Relaxed structures: Pm-3n Nb3Pt(110) on Fm-3m Cu(100)

1 cell of Nb3Pt(110) on 6 of Cu(100), with [001] along [011]; the film is strained by +3.8% and −2.2% in the plane and −1.3% along its normal. The learned potential PET-MAD placed the film on the substrate, for up to three pairs of terminations. DFT then relaxed up to 6 Å on each side of the interface, with the rest of the substrate held and the rest of the film rigid, and the same atoms of each slab alone.

The interface (42 Cu, 24 Nb and 8 Pt atoms), relaxed in r2SCAN+rVV10:
74
Lattice="5.0479 0 0 0 7.5718 0 0 0 38.4" pbc="T T F"
Cu 0 2.523 6.528
Cu 2.524 2.523 6.528
Cu 0 5.047 6.528
Cu 2.524 5.047 6.528
Cu 0 7.57 6.528
Cu 2.524 7.57 6.528
Cu 1.261 1.261 8.246
Cu 3.785 1.261 8.246
Cu 1.261 3.784 8.246
Cu 3.785 3.784 8.246
Cu 1.261 6.308 8.246
Cu 3.785 6.308 8.246
Cu 0.001 0.001 10.024
Cu 2.525 0.001 10.024
Cu 0.001 2.525 10.024
Cu 2.525 2.525 10.024
Cu 0.001 5.049 10.024
Cu 2.525 5.049 10.024
Cu 1.262 1.262 11.778
Cu 3.786 1.262 11.778
Cu 1.262 3.786 11.778
Cu 3.786 3.786 11.778
Cu 1.262 6.31 11.778
Cu 3.786 6.31 11.778
Cu 0 2.486 13.502
Cu 2.523 2.487 13.521
Cu 0 5.112 13.563
Cu 2.523 5.108 13.568
Cu 2.523 7.558 13.612
Cu 5.047 7.556 13.595
Cu 1.249 3.759 15.158
Cu 3.797 3.759 15.158
Cu 1.23 1.275 15.345
Cu 3.815 1.275 15.345
Cu 1.236 6.364 15.52
Cu 3.809 6.364 15.52
Cu 2.522 4.807 16.935
Cu 5.045 4.731 17.016
Cu 2.522 0.264 17.14
Cu 1.331 2.681 17.344
Cu 3.711 2.68 17.342
Cu 5.045 0.717 17.756
Nb 1.263 6.144 18.846
Nb 3.778 6.144 18.849
Nb 2.519 1.452 19.499
Nb 5.042 3.246 19.566
Pt 5.044 0.487 20.462
Pt 2.519 4.261 20.489
Nb 5.045 5.169 21.369
Nb 2.521 7.128 21.357
Nb 1.26 2.357 22.244
Nb 3.78 2.365 22.247
Nb 2.518 5.235 23.148
Nb 5.043 7.073 23.135
Pt 2.518 0.468 24.058
Pt 5.042 4.256 24.063
Nb 5.042 1.433 24.96
Nb 2.518 3.295 24.952
Nb 3.779 6.147 25.86
Nb 1.257 6.152 25.861
Nb 2.521 1.429 26.765
Nb 5.04 3.301 26.77
Pt 5.043 0.455 27.654
Pt 2.52 4.271 27.65
Nb 5.038 5.277 28.578
Nb 2.514 7.02 28.567
Nb 1.261 2.371 29.39
Nb 3.785 2.356 29.391
Nb 2.516 5.166 30.391
Nb 5.035 7.136 30.393
Pt 2.512 0.474 31.116
Pt 5.044 4.24 31.119
Nb 0.002 1.549 31.978
Nb 2.535 3.158 31.969

The strained slab of Pm-3n Nb3Pt(110) alone (24 Nb and 8 Pt atoms), relaxed in r2SCAN+rVV10:
32
Lattice="5.0479 0 0 0 7.5718 0 0 0 26.88" pbc="T T F"
Nb 1.256 6.163 6.953
Nb 3.78 6.163 6.953
Nb 2.517 1.477 7.628
Nb 5.042 3.277 7.627
Pt 5.041 0.582 8.308
Pt 2.518 4.172 8.308
Nb 5.041 5.197 9.324
Nb 2.517 7.128 9.323
Nb 1.254 2.377 10.253
Nb 3.778 2.377 10.253
Nb 2.518 5.215 11.102
Nb 5.041 7.113 11.103
Pt 2.518 0.482 12.041
Pt 5.041 4.269 12.046
Nb 5.041 1.446 12.943
Nb 2.517 3.308 12.935
Nb 1.256 6.166 13.844
Nb 3.778 6.161 13.843
Nb 2.52 1.442 14.748
Nb 5.039 3.315 14.753
Pt 5.042 0.469 15.637
Pt 2.519 4.284 15.633
Nb 2.513 7.033 16.55
Nb 5.037 5.291 16.561
Nb 1.26 2.384 17.373
Nb 3.784 2.369 17.374
Nb 2.515 5.18 18.374
Nb 5.034 7.149 18.375
Pt 2.511 0.487 19.099
Pt 5.043 4.254 19.102
Nb 0.001 1.563 19.961
Nb 2.534 3.171 19.952

The interface (42 Cu, 24 Nb and 8 Pt atoms), relaxed in r2SCAN+rVV10:
74
Lattice="5.0479 0 0 0 7.5718 0 0 0 38.4" pbc="T T F"
Cu 0 2.523 6.551
Cu 2.524 2.523 6.551
Cu 0 5.047 6.551
Cu 2.524 5.047 6.551
Cu 0 7.57 6.551
Cu 2.524 7.57 6.551
Cu 1.261 1.261 8.269
Cu 3.785 1.261 8.269
Cu 1.261 3.784 8.269
Cu 3.785 3.784 8.269
Cu 1.261 6.308 8.269
Cu 3.785 6.308 8.269
Cu 0.001 0.001 10.047
Cu 2.525 0.001 10.047
Cu 0.001 2.525 10.047
Cu 2.525 2.525 10.047
Cu 0.001 5.049 10.047
Cu 2.525 5.049 10.047
Cu 1.262 1.262 11.801
Cu 3.786 1.262 11.801
Cu 1.262 3.786 11.801
Cu 3.786 3.786 11.801
Cu 1.262 6.31 11.801
Cu 3.786 6.31 11.801
Cu 0.001 0.001 13.592
Cu 2.525 0.001 13.592
Cu 0.004 2.513 13.57
Cu 2.521 2.513 13.57
Cu 2.529 5.062 13.57
Cu 5.045 5.062 13.57
Cu 1.264 3.781 15.301
Cu 3.788 3.799 15.301
Cu 1.264 1.255 15.393
Cu 3.788 1.253 15.356
Cu 1.264 6.323 15.359
Cu 3.788 6.322 15.396
Cu 2.589 2.592 17.082
Cu 4.987 2.592 17.085
Cu 0.065 4.986 17.088
Cu 2.464 4.987 17.09
Cu 0.004 0.006 17.193
Cu 2.527 0.006 17.193
Pt 1.267 1.657 18.918
Pt 3.791 5.937 18.917
Nb 3.792 1.1 19.488
Nb 1.268 6.495 19.49
Nb 2.53 3.797 20.25
Nb 0.007 3.798 20.255
Nb 1.268 0.837 21.412
Nb 3.792 6.759 21.411
Pt 3.792 2.009 22.178
Pt 1.269 5.588 22.18
Nb 1.269 2.866 23.074
Nb 3.791 4.73 23.071
Nb 0.006 0.011 24.005
Nb 2.531 0.015 24.005
Nb 3.795 2.864 24.909
Nb 1.266 4.736 24.915
Pt 1.268 1.905 25.808
Pt 3.793 5.689 25.803
Nb 3.792 0.944 26.697
Nb 1.269 6.654 26.705
Nb 0.008 3.796 27.626
Nb 2.532 3.796 27.622
Nb 3.79 6.654 28.548
Nb 1.265 0.945 28.55
Pt 3.792 1.941 29.294
Pt 1.268 5.652 29.292
Nb 1.267 2.873 30.448
Nb 3.79 4.723 30.445
Nb 0.007 0.007 31.09
Nb 2.531 0.008 31.096
Nb 3.787 2.668 31.905
Nb 1.264 4.931 31.912

The strained slab of Pm-3n Nb3Pt(110) alone (24 Nb and 8 Pt atoms), relaxed in r2SCAN+rVV10:
32
Lattice="5.0479 0 0 0 7.5718 0 0 0 26.88" pbc="T T F"
Pt 1.281 1.749 6.927
Pt 3.805 5.874 6.927
Nb 3.805 1.095 7.461
Nb 1.281 6.525 7.462
Nb 0.019 3.81 8.421
Nb 2.543 3.81 8.421
Nb 1.282 0.839 9.347
Nb 3.806 6.782 9.347
Pt 3.806 1.958 10.207
Pt 1.282 5.662 10.208
Nb 1.281 2.86 11.095
Nb 3.805 4.761 11.093
Nb 0.019 0.022 12.022
Nb 2.544 0.027 12.022
Nb 3.808 2.875 12.926
Nb 1.28 4.748 12.932
Pt 1.281 1.916 13.825
Pt 3.806 5.701 13.82
Nb 3.805 0.956 14.714
Nb 1.282 6.665 14.722
Nb 0.021 3.808 15.643
Nb 2.545 3.808 15.639
Nb 1.278 0.957 16.567
Nb 3.803 6.666 16.565
Pt 3.805 1.953 17.311
Pt 1.281 5.664 17.308
Nb 1.28 2.885 18.465
Nb 3.803 4.735 18.462
Nb 0.021 0.019 19.107
Nb 2.544 0.02 19.112
Nb 3.8 2.68 19.922
Nb 1.277 4.942 19.929

The interface (42 Cu, 24 Nb and 8 Pt atoms), relaxed in r2SCAN+rVV10:
74
Lattice="5.0479 0 0 0 7.5718 0 0 0 38.4" pbc="T T F"
Cu 0 2.523 6.585
Cu 2.524 2.523 6.585
Cu 0 5.047 6.585
Cu 2.524 5.047 6.585
Cu 0 7.57 6.585
Cu 2.524 7.57 6.585
Cu 1.261 1.261 8.303
Cu 3.785 1.261 8.303
Cu 1.261 3.784 8.303
Cu 3.785 3.784 8.303
Cu 1.261 6.308 8.303
Cu 3.785 6.308 8.303
Cu 0.001 0.001 10.08
Cu 2.525 0.001 10.08
Cu 0.001 2.525 10.08
Cu 2.525 2.525 10.08
Cu 0.001 5.049 10.08
Cu 2.525 5.049 10.08
Cu 1.262 1.262 11.834
Cu 3.786 1.262 11.834
Cu 1.262 3.786 11.834
Cu 3.786 3.786 11.834
Cu 1.262 6.31 11.834
Cu 3.786 6.31 11.834
Cu 0.005 5.077 13.605
Cu 2.519 5.077 13.605
Cu 2.529 7.542 13.605
Cu 5.043 7.542 13.605
Cu 0 2.524 13.655
Cu 2.524 2.524 13.655
Cu 1.262 1.138 15.37
Cu 3.786 1.152 15.355
Cu 1.262 3.896 15.355
Cu 3.786 3.91 15.37
Cu 1.263 6.315 15.505
Cu 3.787 6.304 15.505
Cu 0 2.524 16.854
Cu 2.524 2.524 16.854
Cu 0.017 5.079 17.374
Cu 2.51 5.079 17.374
Cu 2.541 7.54 17.374
Cu 5.034 7.54 17.373
Nb 1.263 1.721 18.948
Nb 3.787 3.327 18.948
Pt 3.788 0.593 19.695
Pt 1.264 4.454 19.696
Nb 3.788 5.42 20.391
Nb 1.264 7.199 20.389
Nb 0.001 2.527 21.467
Nb 2.526 2.52 21.467
Nb 1.265 5.409 22.259
Nb 3.789 7.212 22.26
Pt 1.265 0.595 23.173
Pt 3.789 4.452 23.174
Nb 3.788 1.592 24.092
Nb 1.264 3.454 24.084
Nb 0.003 6.311 24.993
Nb 2.525 6.306 24.992
Nb 1.266 1.588 25.897
Nb 3.786 3.46 25.903
Pt 3.788 0.629 26.796
Pt 1.264 4.413 26.791
Nb 3.784 5.359 27.705
Nb 1.26 7.259 27.702
Nb 0.008 2.523 28.568
Nb 2.531 2.516 28.567
Nb 1.261 5.353 29.471
Nb 3.782 7.259 29.474
Pt 1.258 0.717 30.447
Pt 3.784 4.32 30.451
Nb 3.788 1.6 31.19
Nb 1.267 3.435 31.186
Nb 0 6.298 31.917
Nb 2.521 6.311 31.917

The strained slab of Pm-3n Nb3Pt(110) alone (24 Nb and 8 Pt atoms), relaxed in r2SCAN+rVV10:
32
Lattice="5.0479 0 0 0 7.5718 0 0 0 26.88" pbc="T T F"
Nb 1.256 1.65 6.951
Nb 3.791 3.395 6.952
Pt 3.787 0.679 7.747
Pt 1.269 4.366 7.748
Nb 3.787 5.4 8.481
Nb 1.262 7.219 8.48
Nb 0.005 2.523 9.472
Nb 2.529 2.522 9.472
Nb 1.266 5.421 10.34
Nb 3.789 7.197 10.341
Pt 1.268 0.632 11.216
Pt 3.792 4.413 11.217
Nb 3.792 1.591 12.135
Nb 1.268 3.454 12.127
Nb 0.007 6.311 13.035
Nb 2.53 6.306 13.035
Nb 1.271 1.587 13.939
Nb 3.79 3.46 13.945
Pt 3.792 0.628 14.838
Pt 1.269 4.413 14.833
Nb 3.789 5.358 15.748
Nb 1.265 7.259 15.744
Nb 0.012 2.523 16.61
Nb 2.535 2.516 16.609
Nb 1.266 5.352 17.514
Nb 3.787 7.259 17.516
Pt 1.262 0.717 18.49
Pt 3.788 4.32 18.494
Nb 3.792 1.6 19.233
Nb 1.272 3.434 19.228
Nb 0.004 6.297 19.959
Nb 2.525 6.31 19.96
